Relaxed structures from a DFT study of SiF4 adsorbed on hydroxylated wurtzite ZnO(10-10), with 3.0 terminal OH, 3.0 bridging OH and 3.0 H2O per nm²

They can include metastable forms and reference structures, such as a clean host or a free molecule. Learned potentials proposed many of the starting structures, and made any amorphous part.

A slab (F4H32O80SiZn64), relaxed in r2SCAN+rVV10 with the first 88 atoms held:
181
Lattice="12.9027 0 0 0 10.3924 0 0 0 31" pbc="T T F"
H 1.854 4.167 5.003
H 8.318 4.17 5.008
H 1.847 9.373 5
H 8.319 9.37 5.009
H 6.069 4.037 5.57
H 12.515 4.037 5.569
H 6.075 9.238 5.571
H 12.517 9.236 5.568
O 1.286 4.003 5.761
O 5.088 4.026 5.765
O 7.744 4.007 5.762
O 11.533 4.026 5.764
O 1.282 9.206 5.76
O 5.092 9.226 5.764
O 7.747 9.205 5.763
O 11.533 9.224 5.76
H 4.942 3.122 6.176
H 11.389 3.121 6.174
H 4.946 8.321 6.171
H 11.388 8.32 6.169
H 1.544 2.453 6.562
H 7.999 2.456 6.565
H 1.546 7.647 6.561
H 8.002 7.651 6.565
O 4.84 1.925 7.349
O 11.291 1.925 7.347
Zn 1.596 5.087 7.326
Zn 8.048 5.091 7.327
O 4.841 7.121 7.347
O 11.292 7.121 7.347
Zn 1.595 10.286 7.326
Zn 8.048 10.287 7.33
Zn 4.858 0.016 7.388
Zn 11.307 0.016 7.384
O 1.598 1.899 7.387
O 8.049 1.902 7.389
Zn 4.857 5.213 7.388
Zn 11.308 5.212 7.388
O 1.599 7.095 7.386
O 8.051 7.097 7.39
Zn 3.285 2.573 8.286
Zn 6.37 2.577 8.334
Zn 9.738 2.574 8.288
Zn 12.822 2.575 8.333
O 3.223 4.545 8.29
O 9.675 4.546 8.292
Zn 3.287 7.769 8.285
Zn 6.372 7.772 8.333
Zn 9.739 7.77 8.288
Zn 12.823 7.772 8.332
O 3.223 9.742 8.289
O 9.676 9.742 8.292
O 0.008 4.541 8.365
O 6.46 4.542 8.366
O 0.007 9.737 8.365
O 6.46 9.737 8.367
O 3.217 1.942 10.145
O 9.669 1.943 10.146
O 3.217 7.139 10.144
O 9.669 7.139 10.147
O 0 1.941 10.18
O 6.451 1.942 10.181
Zn 0.002 5.164 10.217
Zn 3.221 5.161 10.169
Zn 6.453 5.164 10.218
Zn 9.673 5.161 10.171
O 0 7.138 10.18
O 6.451 7.138 10.181
Zn 0.001 10.359 10.217
Zn 3.221 10.357 10.169
Zn 6.452 10.36 10.218
Zn 9.673 10.357 10.171
Zn 1.617 2.58 11.08
Zn 4.825 2.575 11.082
Zn 8.068 2.58 11.08
Zn 11.278 2.576 11.082
O 1.624 4.546 11.136
O 4.824 4.545 11.131
O 8.075 4.546 11.136
O 11.277 4.545 11.132
Zn 1.617 7.777 11.079
Zn 4.826 7.771 11.081
Zn 8.068 7.777 11.08
Zn 11.279 7.772 11.082
O 1.623 9.742 11.136
O 4.824 9.74 11.131
O 8.075 9.743 11.136
O 11.276 9.74 11.132
O 8.042 1.962 12.949
O 8.047 7.16 12.949
Zn 1.622 0.001 12.986
O 1.621 1.968 12.962
O 4.833 1.96 12.968
O 11.291 1.959 12.951
Zn 1.623 5.185 12.992
Zn 4.837 5.177 12.987
Zn 8.058 5.192 12.986
Zn 11.286 5.187 12.98
O 1.608 7.158 12.951
O 4.839 7.153 12.954
O 11.291 7.158 12.953
Zn 4.836 10.38 12.987
Zn 8.054 10.387 12.987
Zn 11.29 10.381 12.98
Zn 0.002 2.59 13.886
Zn 3.229 2.565 13.937
Zn 6.445 2.582 13.927
Zn 9.661 2.588 13.865
O 3.226 4.538 13.913
O 0 4.564 13.907
O 6.456 4.559 13.919
O 9.671 4.559 13.901
Zn 0 7.778 13.896
Zn 3.223 7.789 13.877
Zn 6.446 7.769 13.918
Zn 9.664 7.777 13.874
O 6.449 9.748 13.923
O 9.672 9.749 13.892
O 0.01 9.755 13.912
O 3.22 9.767 13.937
O 9.662 1.953 15.707
O 3.223 7.167 15.721
O 9.655 7.16 15.722
Zn 9.738 10.383 15.733
O 3.206 1.944 15.82
O 0.006 1.961 15.756
O 6.445 1.962 15.791
Zn 3.328 5.198 15.755
Zn 6.402 5.18 15.783
Zn 9.739 5.195 15.751
Zn 12.807 5.212 15.758
O 6.454 7.157 15.791
O 12.879 7.183 15.775
Zn 3.316 10.377 15.795
Zn 6.394 10.388 15.775
Zn 12.83 10.391 15.755
Zn 11.265 2.638 16.646
O 1.599 4.587 16.625
Zn 1.603 2.597 16.725
O 4.857 4.536 16.718
O 8.078 4.498 16.696
O 11.28 4.539 16.716
Zn 1.611 7.647 16.742
Zn 4.828 7.805 16.723
Zn 11.253 7.832 16.703
O 1.604 9.695 16.719
O 8.074 9.711 16.692
O 11.287 9.745 16.715
Zn 8.07 2.486 16.77
Zn 4.82 2.633 16.805
Zn 8.068 7.705 16.772
O 4.853 9.721 16.75
H 1.676 5.09 17.481
H 8.125 5.053 17.521
H 8.154 10.278 17.509
H 1.577 10.058 17.615
H 11.204 0.496 17.811
H 5.029 0.437 17.893
H 4.745 5.717 17.931
H 11.188 5.747 17.926
O 5.178 1.342 18.326
O 8.493 1.413 18.313
O 11.13 1.404 18.268
O 1.963 6.624 18.316
O 4.596 6.623 18.328
O 8.387 6.611 18.321
O 11.032 6.652 18.317
H 10.162 1.448 18.533
O 0.976 1.882 18.536
F 2.969 3.011 18.531
H 3.611 6.628 18.528
H 10.049 6.654 18.514
H 0.057 1.653 18.772
H 4.545 1.427 19.06
H 7.888 1.519 19.053
H 1.408 6.706 19.097
H 7.832 6.768 19.09
Si 1.952 2.436 19.819
F 3.201 1.511 20.283
F 1.837 3.931 20.357
F 0.943 1.807 20.922

A slab (F4H32O80SiZn64), relaxed in r2SCAN+rVV10 with the first 88 atoms held:
181
Lattice="12.9027 0 0 0 10.3924 0 0 0 31" pbc="T T F"
H 1.854 4.167 5.003
H 8.318 4.17 5.008
H 1.847 9.373 5
H 8.319 9.37 5.009
H 6.069 4.037 5.57
H 12.515 4.037 5.569
H 6.075 9.238 5.571
H 12.517 9.236 5.568
O 1.286 4.003 5.761
O 5.088 4.026 5.765
O 7.744 4.007 5.762
O 11.533 4.026 5.764
O 1.282 9.206 5.76
O 5.092 9.226 5.764
O 7.747 9.205 5.763
O 11.533 9.224 5.76
H 4.942 3.122 6.176
H 11.389 3.121 6.174
H 4.946 8.321 6.171
H 11.388 8.32 6.169
H 1.544 2.453 6.562
H 7.999 2.456 6.565
H 1.546 7.647 6.561
H 8.002 7.651 6.565
O 4.84 1.925 7.349
O 11.291 1.925 7.347
Zn 1.596 5.087 7.326
Zn 8.048 5.091 7.327
O 4.841 7.121 7.347
O 11.292 7.121 7.347
Zn 1.595 10.286 7.326
Zn 8.048 10.287 7.33
Zn 4.858 0.016 7.388
Zn 11.307 0.016 7.384
O 1.598 1.899 7.387
O 8.049 1.902 7.389
Zn 4.857 5.213 7.388
Zn 11.308 5.212 7.388
O 1.599 7.095 7.386
O 8.051 7.097 7.39
Zn 3.285 2.573 8.286
Zn 6.37 2.577 8.334
Zn 9.738 2.574 8.288
Zn 12.822 2.575 8.333
O 3.223 4.545 8.29
O 9.675 4.546 8.292
Zn 3.287 7.769 8.285
Zn 6.372 7.772 8.333
Zn 9.739 7.77 8.288
Zn 12.823 7.772 8.332
O 3.223 9.742 8.289
O 9.676 9.742 8.292
O 0.008 4.541 8.365
O 6.46 4.542 8.366
O 0.007 9.737 8.365
O 6.46 9.737 8.367
O 3.217 1.942 10.145
O 9.669 1.943 10.146
O 3.217 7.139 10.144
O 9.669 7.139 10.147
O 0 1.941 10.18
O 6.451 1.942 10.181
Zn 0.002 5.164 10.217
Zn 3.221 5.161 10.169
Zn 6.453 5.164 10.218
Zn 9.673 5.161 10.171
O 0 7.138 10.18
O 6.451 7.138 10.181
Zn 0.001 10.359 10.217
Zn 3.221 10.357 10.169
Zn 6.452 10.36 10.218
Zn 9.673 10.357 10.171
Zn 1.617 2.58 11.08
Zn 4.825 2.575 11.082
Zn 8.068 2.58 11.08
Zn 11.278 2.576 11.082
O 1.624 4.546 11.136
O 4.824 4.545 11.131
O 8.075 4.546 11.136
O 11.277 4.545 11.132
Zn 1.617 7.777 11.079
Zn 4.826 7.771 11.081
Zn 8.068 7.777 11.08
Zn 11.279 7.772 11.082
O 1.623 9.742 11.136
O 4.824 9.74 11.131
O 8.075 9.743 11.136
O 11.276 9.74 11.132
O 1.605 1.959 12.947
O 1.597 7.164 12.948
O 8.054 7.158 12.95
O 4.852 1.967 12.967
O 8.037 1.96 12.958
O 11.279 1.956 12.951
Zn 1.598 5.196 12.981
Zn 4.85 5.18 12.987
Zn 8.065 5.187 12.989
Zn 11.281 5.182 12.986
O 4.847 7.158 12.959
O 11.288 7.155 12.955
Zn 1.612 10.386 12.984
Zn 4.847 10.391 12.979
Zn 8.066 10.386 12.988
Zn 11.284 10.377 12.988
Zn 3.217 2.594 13.872
Zn 9.659 2.575 13.896
Zn 12.893 2.581 13.892
O 9.669 4.549 13.906
O -0.001 4.557 13.915
O 3.215 4.562 13.882
O 6.46 4.556 13.93
Zn 3.215 7.783 13.86
Zn 6.46 7.768 13.911
Zn 9.669 7.779 13.89
Zn 12.894 7.772 13.914
O 0.008 9.747 13.908
O 3.236 9.758 13.916
O 6.448 9.752 13.941
O 9.667 9.752 13.916
Zn 6.455 2.58 13.956
Zn 3.215 0.045 15.731
O 3.193 1.979 15.726
O 9.641 1.96 15.737
Zn 3.265 5.192 15.724
O 9.654 7.136 15.726
O 3.188 7.17 15.711
Zn 6.486 0.03 15.763
Zn 9.764 0.004 15.773
O 12.893 1.952 15.75
Zn 6.419 5.163 15.798
Zn 9.74 5.169 15.762
Zn 12.823 5.18 15.776
O 12.898 7.15 15.783
O 6.472 7.158 15.79
Zn 12.832 10.377 15.765
O 6.441 1.97 15.85
Zn 11.271 2.616 16.695
Zn 4.787 2.681 16.737
O 1.609 4.512 16.687
O 8.077 4.491 16.722
O 11.286 4.525 16.722
O 4.815 4.592 16.681
Zn 4.819 7.666 16.668
Zn 11.262 7.804 16.703
O 1.622 9.707 16.697
O 4.829 9.667 16.674
O 8.073 9.699 16.716
O 11.302 9.707 16.708
Zn 1.583 2.515 16.759
Zn 1.598 7.706 16.771
Zn 8.091 7.701 16.796
Zn 8.076 2.49 16.891
H 1.661 5.067 17.512
H 8.12 5.053 17.544
H 1.615 10.295 17.514
H 8.187 10.26 17.543
H 4.894 10.039 17.575
H 11.341 0.544 17.924
H 11.191 5.717 17.917
H 4.715 5.711 17.956
O 8.625 1.311 18.315
O 1.75 1.369 18.297
O 11.179 1.445 18.314
O 1.929 6.611 18.317
O 4.562 6.623 18.345
O 8.391 6.596 18.332
O 11.044 6.622 18.319
O 4.332 1.662 18.361
H 10.17 1.41 18.479
H 3.573 6.637 18.527
H 10.063 6.631 18.523
H 3.366 1.541 18.576
F 6.283 2.838 18.773
H 1.141 1.529 19.024
F 5.939 0.06 19.051
H 1.377 6.765 19.089
H 7.854 6.764 19.112
H 8.203 1.432 19.177
Si 5.587 1.573 19.579
F 6.881 1.541 20.587
F 4.53 1.74 20.761

A slab (F4H32O80SiZn64), relaxed in r2SCAN+rVV10 with the first 88 atoms held:
181
Lattice="12.9027 0 0 0 10.3924 0 0 0 31" pbc="T T F"
H 1.854 4.167 5.003
H 8.318 4.17 5.008
H 1.847 9.373 5
H 8.319 9.37 5.009
H 6.069 4.037 5.57
H 12.515 4.037 5.569
H 6.075 9.238 5.571
H 12.517 9.236 5.568
O 1.286 4.003 5.761
O 5.088 4.026 5.765
O 7.744 4.007 5.762
O 11.533 4.026 5.764
O 1.282 9.206 5.76
O 5.092 9.226 5.764
O 7.747 9.205 5.763
O 11.533 9.224 5.76
H 4.942 3.122 6.176
H 11.389 3.121 6.174
H 4.946 8.321 6.171
H 11.388 8.32 6.169
H 1.544 2.453 6.562
H 7.999 2.456 6.565
H 1.546 7.647 6.561
H 8.002 7.651 6.565
O 4.84 1.925 7.349
O 11.291 1.925 7.347
Zn 1.596 5.087 7.326
Zn 8.048 5.091 7.327
O 4.841 7.121 7.347
O 11.292 7.121 7.347
Zn 1.595 10.286 7.326
Zn 8.048 10.287 7.33
Zn 4.858 0.016 7.388
Zn 11.307 0.016 7.384
O 1.598 1.899 7.387
O 8.049 1.902 7.389
Zn 4.857 5.213 7.388
Zn 11.308 5.212 7.388
O 1.599 7.095 7.386
O 8.051 7.097 7.39
Zn 3.285 2.573 8.286
Zn 6.37 2.577 8.334
Zn 9.738 2.574 8.288
Zn 12.822 2.575 8.333
O 3.223 4.545 8.29
O 9.675 4.546 8.292
Zn 3.287 7.769 8.285
Zn 6.372 7.772 8.333
Zn 9.739 7.77 8.288
Zn 12.823 7.772 8.332
O 3.223 9.742 8.289
O 9.676 9.742 8.292
O 0.008 4.541 8.365
O 6.46 4.542 8.366
O 0.007 9.737 8.365
O 6.46 9.737 8.367
O 3.217 1.942 10.145
O 9.669 1.943 10.146
O 3.217 7.139 10.144
O 9.669 7.139 10.147
O 0 1.941 10.18
O 6.451 1.942 10.181
Zn 0.002 5.164 10.217
Zn 3.221 5.161 10.169
Zn 6.453 5.164 10.218
Zn 9.673 5.161 10.171
O 0 7.138 10.18
O 6.451 7.138 10.181
Zn 0.001 10.359 10.217
Zn 3.221 10.357 10.169
Zn 6.452 10.36 10.218
Zn 9.673 10.357 10.171
Zn 1.617 2.58 11.08
Zn 4.825 2.575 11.082
Zn 8.068 2.58 11.08
Zn 11.278 2.576 11.082
O 1.624 4.546 11.136
O 4.824 4.545 11.131
O 8.075 4.546 11.136
O 11.277 4.545 11.132
Zn 1.617 7.777 11.079
Zn 4.826 7.771 11.081
Zn 8.068 7.777 11.08
Zn 11.279 7.772 11.082
O 1.623 9.742 11.136
O 4.824 9.74 11.131
O 8.075 9.743 11.136
O 11.276 9.74 11.132
O 1.597 1.964 12.953
O 4.842 1.959 12.957
O 8.049 1.965 12.954
O 11.294 1.96 12.957
Zn 1.607 5.189 12.99
Zn 4.84 5.183 12.984
Zn 8.059 5.189 12.99
Zn 11.294 5.184 12.985
O 1.599 7.158 12.951
O 4.841 7.156 12.956
O 8.046 7.157 12.951
O 11.296 7.156 12.957
Zn 1.61 10.387 12.988
Zn 4.84 10.379 12.984
Zn 8.054 10.389 12.986
Zn 11.293 10.38 12.983
Zn 3.217 2.583 13.878
Zn 6.448 2.58 13.918
Zn 9.669 2.586 13.875
Zn 12.901 2.582 13.917
O 0.001 4.56 13.933
O 3.221 4.556 13.905
O 6.453 4.557 13.927
O 9.674 4.558 13.905
Zn 0.001 7.775 13.916
Zn 3.216 7.779 13.878
Zn 6.447 7.776 13.916
Zn 9.666 7.778 13.869
O 0.004 9.753 13.923
O 3.221 9.752 13.903
O 6.452 9.754 13.929
O 9.669 9.75 13.892
Zn 9.736 0.004 15.731
O 3.209 1.959 15.725
O 9.664 1.968 15.726
O 3.207 7.155 15.725
O 9.656 7.151 15.717
O 6.447 1.964 15.796
O 12.898 1.968 15.794
Zn 3.298 5.191 15.752
Zn 6.382 5.187 15.786
Zn 9.754 5.185 15.754
Zn 12.834 5.185 15.795
O 6.446 7.16 15.793
O 12.899 7.159 15.795
Zn 3.3 10.386 15.751
Zn 6.381 10.384 15.789
Zn 12.843 10.388 15.779
Zn 4.813 2.631 16.702
Zn 11.269 2.637 16.709
O 1.619 4.512 16.696
O 4.833 4.54 16.732
O 8.069 4.512 16.692
Zn 4.812 7.827 16.7
Zn 11.261 7.833 16.669
O 1.62 9.71 16.686
O 4.832 9.735 16.735
O 8.071 9.711 16.69
O 11.276 9.743 16.699
Zn 1.621 2.506 16.766
Zn 8.072 2.506 16.765
O 11.284 4.548 16.753
Zn 1.619 7.706 16.771
Zn 8.071 7.708 16.755
H 1.672 5.067 17.52
H 8.117 5.064 17.516
H 1.661 10.255 17.516
H 8.13 10.262 17.517
H 11.17 0.511 17.825
H 4.728 0.541 17.915
H 4.739 5.738 17.913
H 11.187 5.772 17.947
O 1.925 1.42 18.328
O 4.58 1.445 18.323
O 8.395 1.419 18.323
O 11.052 1.396 18.3
O 1.941 6.608 18.322
O 4.59 6.641 18.322
O 8.386 6.617 18.316
O 11.002 6.68 18.328
H 10.072 1.419 18.506
H 3.598 1.455 18.517
H 3.606 6.648 18.511
H 10.002 6.669 18.481
H 1.354 1.581 19.084
H 7.832 1.575 19.086
H 1.388 6.798 19.084
H 7.847 6.802 19.09
F 12.791 8.885 19.177
F 10.235 9.09 19.566
Si 11.639 8.956 20.237
F 11.69 7.69 21.145
F 11.889 10.211 21.132

A slab (F4H32O80SiZn64), relaxed in r2SCAN+rVV10 with the first 88 atoms held:
181
Lattice="12.9027 0 0 0 10.3924 0 0 0 31" pbc="T T F"
H 1.854 4.167 5.003
H 8.318 4.17 5.008
H 1.847 9.373 5
H 8.319 9.37 5.009
H 6.069 4.037 5.57
H 12.515 4.037 5.569
H 6.075 9.238 5.571
H 12.517 9.236 5.568
O 1.286 4.003 5.761
O 5.088 4.026 5.765
O 7.744 4.007 5.762
O 11.533 4.026 5.764
O 1.282 9.206 5.76
O 5.092 9.226 5.764
O 7.747 9.205 5.763
O 11.533 9.224 5.76
H 4.942 3.122 6.176
H 11.389 3.121 6.174
H 4.946 8.321 6.171
H 11.388 8.32 6.169
H 1.544 2.453 6.562
H 7.999 2.456 6.565
H 1.546 7.647 6.561
H 8.002 7.651 6.565
O 4.84 1.925 7.349
O 11.291 1.925 7.347
Zn 1.596 5.087 7.326
Zn 8.048 5.091 7.327
O 4.841 7.121 7.347
O 11.292 7.121 7.347
Zn 1.595 10.286 7.326
Zn 8.048 10.287 7.33
Zn 4.858 0.016 7.388
Zn 11.307 0.016 7.384
O 1.598 1.899 7.387
O 8.049 1.902 7.389
Zn 4.857 5.213 7.388
Zn 11.308 5.212 7.388
O 1.599 7.095 7.386
O 8.051 7.097 7.39
Zn 3.285 2.573 8.286
Zn 6.37 2.577 8.334
Zn 9.738 2.574 8.288
Zn 12.822 2.575 8.333
O 3.223 4.545 8.29
O 9.675 4.546 8.292
Zn 3.287 7.769 8.285
Zn 6.372 7.772 8.333
Zn 9.739 7.77 8.288
Zn 12.823 7.772 8.332
O 3.223 9.742 8.289
O 9.676 9.742 8.292
O 0.008 4.541 8.365
O 6.46 4.542 8.366
O 0.007 9.737 8.365
O 6.46 9.737 8.367
O 3.217 1.942 10.145
O 9.669 1.943 10.146
O 3.217 7.139 10.144
O 9.669 7.139 10.147
O 0 1.941 10.18
O 6.451 1.942 10.181
Zn 0.002 5.164 10.217
Zn 3.221 5.161 10.169
Zn 6.453 5.164 10.218
Zn 9.673 5.161 10.171
O 0 7.138 10.18
O 6.451 7.138 10.181
Zn 0.001 10.359 10.217
Zn 3.221 10.357 10.169
Zn 6.452 10.36 10.218
Zn 9.673 10.357 10.171
Zn 1.617 2.58 11.08
Zn 4.825 2.575 11.082
Zn 8.068 2.58 11.08
Zn 11.278 2.576 11.082
O 1.624 4.546 11.136
O 4.824 4.545 11.131
O 8.075 4.546 11.136
O 11.277 4.545 11.132
Zn 1.617 7.777 11.079
Zn 4.826 7.771 11.081
Zn 8.068 7.777 11.08
Zn 11.279 7.772 11.082
O 1.623 9.742 11.136
O 4.824 9.74 11.131
O 8.075 9.743 11.136
O 11.276 9.74 11.132
O 8.062 1.961 12.948
O 8.047 7.158 12.95
O 1.599 1.967 12.963
O 4.848 1.955 12.95
O 11.295 1.954 12.957
Zn 1.609 5.188 12.992
Zn 4.842 5.19 12.98
Zn 8.064 5.191 12.988
Zn 11.293 5.18 12.985
O 1.601 7.16 12.953
O 4.837 7.162 12.955
O 11.292 7.152 12.954
Zn 1.61 10.389 12.993
Zn 4.828 10.375 12.99
Zn 8.056 10.386 12.987
Zn 11.288 10.375 12.984
Zn 3.232 2.579 13.868
Zn 6.46 2.59 13.893
Zn 9.675 2.58 13.89
Zn 12.888 2.567 13.926
O 0.003 4.543 13.924
O 3.227 4.552 13.899
O 6.454 4.566 13.924
O 9.673 4.552 13.9
Zn 3.217 7.801 13.872
Zn 6.449 7.771 13.915
Zn 9.666 7.773 13.877
Zn 12.897 7.78 13.906
O 6.447 9.747 13.915
O 9.669 9.746 13.897
O 0.002 9.758 13.929
O 3.213 9.774 13.943
O 3.24 1.963 15.733
O 9.681 1.959 15.735
Zn 3.34 5.225 15.731
O 9.648 7.137 15.717
O 3.231 7.182 15.718
Zn 9.736 10.388 15.74
O 12.901 1.948 15.825
O 6.465 1.958 15.752
Zn 6.396 5.198 15.786
Zn 9.747 5.173 15.753
Zn 12.808 5.185 15.779
O 6.442 7.17 15.796
O 12.88 7.152 15.775
Zn 3.273 10.387 15.815
Zn 6.388 10.381 15.766
Zn 12.819 10.365 15.795
Zn 1.629 2.612 16.612
O 1.64 4.578 16.633
Zn 4.857 2.644 16.674
O 4.845 4.546 16.729
O 8.066 4.503 16.695
O 11.278 4.524 16.731
Zn 1.611 7.657 16.733
Zn 4.824 7.849 16.718
Zn 11.249 7.803 16.693
O 1.594 9.674 16.709
O 8.062 9.703 16.679
O 11.264 9.71 16.718
Zn 8.076 2.498 16.753
Zn 11.273 2.62 16.793
Zn 8.072 7.704 16.768
O 4.842 9.764 16.76
H 1.678 5.086 17.49
H 8.121 5.059 17.519
H 8.097 10.279 17.498
H 1.459 9.994 17.631
H 4.908 0.521 17.872
H 11.086 0.471 17.873
H 11.194 5.729 17.938
H 4.74 5.755 17.929
O 4.969 1.438 18.313
O 8.304 1.378 18.301
O 10.938 1.36 18.317
F 2.234 1.76 18.325
O 1.94 6.608 18.31
O 8.383 6.608 18.319
O 11.035 6.639 18.324
O 4.582 6.659 18.326
H 9.957 1.383 18.515
H 10.052 6.641 18.518
H 3.597 6.66 18.515
H 4.156 1.535 18.831
F 0.371 3.006 18.857
H 7.678 1.518 19.017
O 0.727 0.2 19.143
H 1.375 6.746 19.074
H 7.829 6.769 19.088
H 12.868 10.206 19.586
Si 1.008 1.753 19.672
F 2.25 2.069 20.623
F 12.794 1.749 20.836
